Relaxed crystal structures

Cs2CdTe2 (Pbam), relaxed in r2SCAN+rVV10:
{"group": "Pbam", "cell": {"a": 8.701, "b": 10.809, "c": 5.066}, "sites": [["Cs", "4h", 0.6098, 0.161, 0.5], ["Cd", "2a", 0, 0, 0], ["Te", "4g", 0.2717, 0.103, 0]]}

Na2HgS2 (Pnnm), relaxed in r2SCAN+rVV10:
{"group": "Pnnm", "cell": {"a": 3.968, "b": 15.117, "c": 4.082}, "sites": [["Na", "4g", 0.1959, 0.331, 0], ["Hg", "2a", 0, 0, 0], ["S", "4g", 0.2084, 0.143, 0]]}

Rb2HgS2 (Pbam), relaxed in r2SCAN+rVV10:
{"group": "Pbam", "cell": {"a": 7.683, "b": 9.53, "c": 4.362}, "sites": [["Rb", "4h", 0.6106, 0.16, 0.5], ["Hg", "2a", 0, 0, 0], ["S", "4g", 0.2713, 0.1053, 0]]}

Na2HgS2 (P21/c), relaxed in r2SCAN+rVV10:
{"group": "P2_1/c", "cell": {"a": 3.985, "b": 8.586, "c": 6.693, "beta": 87.14}, "sites": [["Na", "4e", 0.7059, 0.1569, 0.571], ["Hg", "2a", 0, 0, 0], ["S", "4e", 0.2139, 0.1447, 0.2615]]}

Cs2HgS2 (Ibam), relaxed in r2SCAN+rVV10:
{"group": "Ibam", "cell": {"a": 7.268, "b": 13.97, "c": 6.859}, "sites": [["Cs", "8j", 0.1678, 0.3527, 0], ["Hg", "4a", 0, 0, 0.25], ["S", "8j", 0.188, 0.1009, 0]]}
